Relaxed structures: Fm-3m Au(111) on Fd-3m ZnGa2O4(111)

8 cells of Au(111) on 2 of ZnGa2O4(111), with [10-1] along [1-10]; the film is strained by +1.2% and +1.2% in the plane and −1.7% along its normal. The learned potential PET-MAD placed the film on the substrate, for up to three pairs of terminations. DFT then relaxed up to 6 Å on each side of the interface, with the rest of the substrate held and the rest of the film rigid, and the same atoms of each slab alone.

The interface (Au40Ga32O64Zn16), relaxed in r2SCAN+rVV10:
152
Lattice="-2.9424 5.0964 0 -8.8272 -5.0964 0 0 0 43.2" pbc="T T F"
Ga -5.886 3.393 6.754
Zn -5.973 -3.449 7.454
Zn -2.861 1.744 7.488
O -2.982 -0.127 7.598
O -7.248 2.604 7.615
O -4.54 2.577 7.607
O -10.18 -2.481 7.816
O -7.443 -2.467 7.773
O -8.798 -0.116 7.774
O -5.845 0.022 7.922
O -0.044 -0.025 7.906
Ga -7.383 -0.867 8.746
Ga -8.789 -3.37 8.765
Ga -10.254 -0.83 8.763
Ga -4.491 -0.826 8.95
Ga -5.906 1.618 8.95
Ga -4.317 4.302 8.979
O -2.935 -1.694 9.797
O -8.808 -1.688 9.903
O -7.503 -4.332 10.042
O -5.855 -1.556 10.079
O -7.217 0.804 10.081
O -4.504 0.796 10.057
O -1.366 0.766 10.082
O -2.961 3.531 10.083
Zn -5.932 -3.425 10.709
Zn -2.898 1.725 10.744
Ga -8.792 -5.076 11.285
Ga -5.921 -0.02 11.311
Zn -8.835 -1.703 11.832
Zn -2.934 -1.694 11.89
O -8.827 -3.553 12.561
O -10.433 -0.772 12.561
O -7.222 -0.772 12.561
O -4.548 -0.772 12.561
O -1.337 -0.772 12.561
O -5.885 1.544 12.561
O -5.885 -3.398 12.671
O -2.942 1.699 12.671
Ga -7.356 -4.247 13.707
Ga -5.885 -1.699 13.707
Ga -7.356 0.849 13.707
Ga -4.414 0.849 13.707
Ga -1.471 0.849 13.707
Ga -2.942 3.398 13.707
O -5.885 0 14.744
O 0 0 14.744
O -7.222 -2.626 14.854
O -4.548 -2.626 14.854
O -8.827 0.155 14.854
O -2.942 0.155 14.854
O -4.279 2.471 14.854
O -1.606 2.471 14.854
Zn -8.827 -1.699 15.509
Zn -2.942 -1.699 15.509
Ga -5.885 -3.398 16.11
Ga -2.942 1.699 16.11
Zn -5.885 0 16.71
Zn 0 0 16.71
O -7.222 -4.169 17.366
O -5.885 -1.854 17.366
O -7.49 0.927 17.366
O -4.279 0.927 17.366
O -1.605 0.927 17.366
O -2.942 3.243 17.366
O -8.827 -1.699 17.475
O -2.942 -1.699 17.475
Ga -7.356 -2.548 18.512
Ga -4.414 -2.548 18.512
Ga -8.827 0 18.512
Ga -2.942 0 18.512
Ga -4.414 2.548 18.512
Ga -1.471 2.548 18.512
O -5.885 -3.398 19.549
O -2.942 1.699 19.549
O -8.827 -3.243 19.659
O -10.164 -0.927 19.659
O -7.49 -0.927 19.659
O -4.279 -0.927 19.659
O -1.605 -0.927 19.659
O -5.885 1.854 19.659
Zn -5.89 -0.003 20.253
Zn -8.823 -5.094 20.382
Ga -8.871 -1.724 20.925
Ga -2.908 -1.679 20.886
Zn -5.926 -3.421 21.489
Zn -2.906 1.72 21.505
O -4.291 -2.477 22.094
O -10.161 -2.468 22.239
O -7.516 -2.494 22.161
O -8.861 -0.164 22.161
O -2.917 -0.145 22.159
O -5.888 -0.002 22.216
O -4.527 2.643 22.159
O -0.004 -0.002 22.372
Ga -7.394 -0.871 23.197
Ga -4.386 -0.869 23.191
Ga -5.888 1.733 23.191
Ga -1.465 -0.845 23.443
Ga -8.824 -3.409 23.454
Ga -10.307 -0.84 23.454
O -2.986 -1.724 24.323
O -5.881 -1.537 24.325
O -4.587 0.75 24.343
O -7.215 0.772 24.325
O -8.788 -1.676 24.403
O -7.4 -4.271 24.46
O -1.377 0.783 24.501
O -2.954 3.513 24.501
Zn -2.993 1.67 24.78
Zn -5.815 -3.357 24.948
Ga -5.913 -0.016 25.467
Au -8.832 -1.701 26.8
Au -7.424 -4.286 26.93
Au -2.972 -1.715 26.88
Au -1.448 0.825 26.935
Au -2.952 3.431 26.935
Au -4.314 0.908 27.246
Au -5.913 -1.79 27.281
Au -7.449 0.871 27.281
Au -8.833 -3.388 29.275
Au -10.293 -0.859 29.275
Au -1.453 -0.839 29.297
Au -4.353 -0.855 29.447
Au -5.86 1.754 29.447
Au -2.852 1.751 29.398
Au -5.963 -3.442 29.491
Au -7.411 -0.881 29.461
Au -7.364 -2.553 31.728
Au -4.422 -2.553 31.728
Au -8.836 -0.005 31.728
Au -5.893 -0.005 31.728
Au -2.951 -0.005 31.728
Au -0.008 -0.005 31.728
Au -4.422 2.543 31.728
Au -1.48 2.543 31.728
Au -8.834 -1.706 34.055
Au -5.892 -1.706 34.055
Au -10.305 0.843 34.055
Au -7.363 0.843 34.055
Au -4.421 0.842 34.055
Au -1.478 0.843 34.055
Au -5.892 3.391 34.055
Au -2.95 3.391 34.055
Au -8.832 -3.401 36.435
Au -5.89 -3.401 36.435
Au -10.303 -0.853 36.435
Au -7.361 -0.853 36.435
Au -4.418 -0.853 36.435
Au -1.476 -0.853 36.435
Au -5.89 1.696 36.435
Au -2.947 1.696 36.435

The strained slab of Fm-3m Au(111) alone (Au40), relaxed in r2SCAN+rVV10:
40
Lattice="-2.9424 5.0964 0 -8.8272 -5.0964 0 0 0 23.04" pbc="T T F"
Au -8.803 -1.689 6.874
Au -5.86 -1.689 6.874
Au -10.274 0.859 6.874
Au -7.331 0.859 6.874
Au -4.389 0.859 6.873
Au -1.447 0.86 6.873
Au -5.86 3.408 6.873
Au -2.919 3.408 6.873
Au -8.8 -3.384 9.205
Au -10.272 -0.836 9.205
Au -7.329 -0.836 9.205
Au -4.387 -0.836 9.205
Au -8.8 1.713 9.205
Au -5.858 1.712 9.205
Au -2.916 1.713 9.205
Au -4.387 4.261 9.205
Au -8.816 -5.09 11.522
Au -10.287 -2.541 11.522
Au -7.345 -2.541 11.522
Au -4.402 -2.541 11.522
Au -8.816 0.007 11.522
Au -5.874 0.007 11.522
Au -2.931 0.007 11.522
Au -4.402 2.555 11.522
Au -8.815 -1.694 13.849
Au -5.872 -1.694 13.849
Au -10.286 0.854 13.849
Au -7.343 0.854 13.849
Au -4.401 0.854 13.849
Au -1.459 0.854 13.849
Au -5.872 3.402 13.849
Au -2.93 3.403 13.849
Au -8.812 -3.389 16.23
Au -5.87 -3.389 16.23
Au -10.284 -0.841 16.23
Au -7.341 -0.841 16.23
Au -4.399 -0.841 16.23
Au -1.457 -0.841 16.23
Au -5.87 1.707 16.23
Au -2.928 1.707 16.23
